Relaxed structures: I4/mmm In(101) on Fm-3m K2Te(110)

10 cells of In(101) on 2 of K2Te(110), with [10-1] along [1-10]; the film is strained by −0.2% and −1.7% in the plane and +1.8% along its normal. The learned potential PET-MAD placed the film on the substrate, for up to three pairs of terminations. DFT then relaxed up to 6 Å on each side of the interface, with the rest of the substrate held and the rest of the film rigid, and the same atoms of each slab alone.

The interface (In50K28Te14), relaxed in r2SCAN+rVV10:
92
Lattice="5.7496 0 0 0 16.2622 0 0 0 44.8" pbc="T T F"
K 2.869 1.867 6.803
K 2.871 6.262 6.799
K 2.869 9.998 6.803
K 2.871 14.393 6.799
Te 5.744 -0.001 6.869
Te 5.744 8.13 6.869
Te 2.869 4.066 9.54
Te 2.869 12.197 9.54
K 5.747 2.044 9.635
K 5.747 6.087 9.637
K 5.747 10.175 9.635
K 5.747 14.218 9.637
Te 0 0 12.463
K 2.875 2.033 12.463
K 2.875 6.098 12.463
Te 0 8.131 12.463
K 2.875 10.164 12.463
K 2.875 14.229 12.463
K 0 2.033 15.338
Te 2.875 4.066 15.338
K 0 6.098 15.338
K 0 10.164 15.338
Te 2.875 12.197 15.338
K 0 14.229 15.338
Te 0 0 18.212
K 2.875 2.033 18.212
K 2.875 6.098 18.212
Te 0 8.131 18.212
K 2.875 10.164 18.212
K 2.875 14.229 18.212
K 0.001 2.091 20.995
K 0.002 6.042 20.996
K 0.002 10.201 21.04
K 0.001 14.193 21.041
Te 2.877 4.066 21.064
Te 2.876 12.197 21.118
Te 0.001 0.039 23.751
Te 0.007 8.093 23.751
K 2.878 2.008 23.907
K 2.884 6.121 23.91
K 2.885 10.15 24.029
K 2.879 14.246 24.028
In 5.688 0.795 26.686
In 5.691 7.356 26.687
In 5.655 4.076 26.994
In 5.713 10.571 27.098
In 5.712 13.841 27.098
In 2.837 12.209 27.194
In 2.786 2.479 27.349
In 2.787 5.682 27.356
In 2.828 8.879 27.379
In 2.825 15.541 27.376
In 3.874 4.078 29.949
In 0.956 12.208 29.93
In 3.861 0.836 30.005
In 0.917 2.462 29.953
In 0.915 5.692 29.956
In 3.861 7.321 30.008
In 0.901 8.937 29.982
In 3.841 10.611 29.96
In 3.841 13.809 29.959
In 0.902 15.481 29.981
In 1.563 0.825 32.722
In 4.437 2.451 32.722
In 1.563 4.077 32.722
In 4.437 5.704 32.722
In 1.563 7.33 32.722
In 4.437 8.956 32.722
In 1.563 10.582 32.722
In 4.437 12.209 32.722
In 1.563 13.835 32.722
In 4.437 15.461 32.722
In 5.423 0.816 35.408
In 2.548 2.442 35.408
In 5.423 4.069 35.408
In 2.548 5.695 35.408
In 5.423 7.321 35.408
In 2.548 8.947 35.408
In 5.423 10.574 35.408
In 2.548 12.2 35.408
In 5.423 13.826 35.408
In 2.548 15.452 35.408
In 3.535 0.819 38.141
In 0.66 2.445 38.141
In 3.535 4.072 38.141
In 0.66 5.698 38.141
In 3.535 7.324 38.141
In 0.66 8.95 38.141
In 3.535 10.576 38.141
In 0.66 12.203 38.141
In 3.535 13.829 38.141
In 0.66 15.455 38.141

The strained slab of I4/mmm In(101) alone (In50), relaxed in r2SCAN+rVV10:
50
Lattice="5.7496 0 0 0 16.2622 0 0 0 24" pbc="T T F"
In 0.005 0.847 6.417
In 2.88 2.473 6.417
In 0.005 4.099 6.417
In 2.88 5.726 6.417
In 0.005 7.352 6.417
In 2.88 8.978 6.417
In 0.005 10.604 6.417
In 2.88 12.23 6.417
In 0.005 13.857 6.417
In 2.88 15.483 6.417
In 3.875 0.84 9.24
In 1 2.467 9.24
In 3.875 4.093 9.24
In 1 5.719 9.24
In 3.875 7.345 9.24
In 1 8.972 9.24
In 3.875 10.598 9.24
In 1 12.224 9.24
In 3.875 13.85 9.24
In 1 15.476 9.24
In 1.915 0.843 11.98
In 4.79 2.469 11.98
In 1.915 4.095 11.98
In 4.79 5.721 11.98
In 1.915 7.348 11.98
In 4.79 8.974 11.98
In 1.915 10.6 11.98
In 4.79 12.226 11.98
In 1.915 13.852 11.98
In 4.79 15.479 11.98
In 0.026 0.834 14.666
In 2.9 2.46 14.666
In 0.026 4.086 14.666
In 2.9 5.713 14.666
In 0.026 7.339 14.666
In 2.9 8.965 14.666
In 0.026 10.591 14.666
In 2.9 12.218 14.666
In 0.026 13.844 14.666
In 2.9 15.47 14.666
In 3.887 0.837 17.399
In 1.012 2.463 17.399
In 3.887 4.089 17.399
In 1.012 5.715 17.399
In 3.887 7.342 17.399
In 1.012 8.968 17.399
In 3.887 10.594 17.399
In 1.012 12.22 17.399
In 3.887 13.847 17.399
In 1.012 15.473 17.399
